Relaxed surfaces of WGe (P213)

Miller indices refer to the conventional cell with roughly a = 5.0 Å. A slab's termination, or an adsorbate's site, needn't be the most stable one. Unless it was free, the lattice is the bulk crystal's, which may come from another functional.

A (110) slab (12 Ge and 12 W atoms), relaxed in r2SCAN:
24
Lattice="4.971 0 0 0 7.03 0 0 0 24.8919" pbc="T T F"
Ge 1.625 1.063 7.153
Ge 2.984 3.123 7.869
W 4.128 0.824 8.235
W 0.521 3.336 8.889
W 3.284 5.29 9.194
Ge 0.712 5.944 9.271
W 2.058 0.976 9.82
Ge 4.568 1.682 10.579
Ge 2.037 3.542 10.874
W 4.455 4.419 11.467
Ge 2.952 6.393 11.638
W 0.561 6.947 12.352
W 3.046 1.841 12.539
Ge 0.466 2.395 13.254
W 1.969 4.369 13.424
Ge 4.523 5.245 14.017
Ge 2.082 0.075 14.313
W 4.544 0.782 15.072
Ge 3.197 2.844 15.621
W 0.798 3.497 15.698
W 3.007 5.452 16.003
W 1.642 0.934 16.657
Ge 0.498 5.664 17.023
Ge 4.111 0.695 17.739

A (100) slab (12 Ge and 12 W atoms), relaxed in r2SCAN:
24
Lattice="4.971 0 0 0 4.971 0 0 0 28.2999" pbc="T T F"
Ge 1.613 2.257 7.135
W 3.999 2.924 7.644
Ge 4.616 0.396 8.183
W 2.052 4.55 8.624
W 3.112 1.856 9.726
Ge 0.543 2.966 9.907
W 0.523 0.586 10.992
Ge 3 4.481 10.959
W 4.442 3.006 12.345
Ge 2.036 1.976 12.414
Ge 4.497 0.448 13.403
W 1.905 4.38 13.474
W 3.066 1.894 14.826
Ge 0.474 2.934 14.897
Ge 2.935 4.461 15.886
W 0.529 0.521 15.955
Ge 1.971 1.995 17.341
W 4.448 3.071 17.308
Ge 4.427 0.481 18.393
W 1.859 4.341 18.574
W 2.919 2.065 19.676
Ge 0.355 2.882 20.117
W 0.972 0.439 20.656
Ge 3.358 4.742 21.165

A (201) slab (20 Ge and 20 W atoms), relaxed in r2SCAN:
40
Lattice="4.971 0 0 0 11.1154 0 0 0 24.3125" pbc="T T F"
Ge 3.073 3.934 7.225
Ge 1.787 0.924 7.442
Ge 0.549 7.209 7.447
Ge 4.373 9.968 7.439
W 3.096 6.438 7.807
W 1.85 9.349 7.8
W 0.539 4.722 8.064
W 4.182 1.833 8.199
W 2.028 2.649 9.513
W 3.167 10.885 9.587
Ge 2.982 8.242 9.738
Ge 2.043 5.364 9.919
W 0.509 9.158 10.003
Ge 4.56 3.5 10.082
W 4.492 6.296 10.107
Ge 0.577 0.673 10.22
Ge 2.96 1.602 11.781
W 3.083 4.226 11.932
W 1.88 7.011 11.897
Ge 1.99 9.787 12.022
Ge 4.475 7.998 12.29
W 0.598 2.444 12.381
W 4.366 10.773 12.415
Ge 0.474 5.068 12.531
Ge 3.062 5.996 14.092
W 2.006 0.374 14.205
Ge 2.075 3.169 14.231
W 2.995 8.626 14.31
Ge 4.529 1.305 14.393
Ge 0.497 9.543 14.574
W 0.681 6.9 14.725
W 4.513 4.021 14.8
W 1.697 4.836 16.114
W 3.025 1.948 16.249
W 0.61 0.231 16.506
W 4.336 8.436 16.513
Ge 4.272 5.745 16.87
Ge 1.888 7.816 16.873
Ge 3.035 10.576 16.866
Ge 0.587 2.735 17.088

A (210) slab (20 Ge and 20 W atoms), relaxed in r2SCAN with the first 15 atoms held:
40
Lattice="4.971 0 0 0 11.1154 0 0 0 25.5602" pbc="T T F"
W 0.566 1.97 10.817
W 1.919 10.356 10.916
W 4.405 6.317 11.422
W 3.052 3.588 11.521
Ge 4.489 10.9 11.816
Ge 2.968 8.245 12.065
Ge 0.482 3.982 12.496
Ge 2.003 1.327 12.745
W 0.566 8.639 13.04
W 1.919 5.91 13.139
W 4.405 1.871 13.645
W 3.052 10.257 13.744
Ge 4.489 6.454 14.039
Ge 2.968 3.799 14.288
Ge 0.482 10.651 14.719
Ge 0.161 8.651 7.51
Ge 2.895 5.842 7.791
Ge 0.592 1.587 8.049
Ge 2.076 10.271 8.221
W 0.453 6.371 8.711
W 1.769 3.611 9.029
W 4.488 10.675 9.229
Ge 4.291 4.142 9.319
W 3.044 8.025 9.329
Ge 3.015 1.522 9.7
Ge 0.497 8.429 10.268
Ge 1.984 5.779 10.576
Ge 1.934 7.94 14.954
W 0.526 4.159 15.197
W 1.92 1.468 15.369
W 4.349 8.642 15.836
W 3.09 5.749 15.985
Ge 4.422 1.985 16.612
Ge 2.953 10.662 16.774
W 1.979 3.477 17.127
W 0.496 10.336 17.289
W 1.99 8.231 17.409
W 4.467 4.459 17.635
Ge 4.516 7.125 17.94
Ge 1.841 5.788 18.394
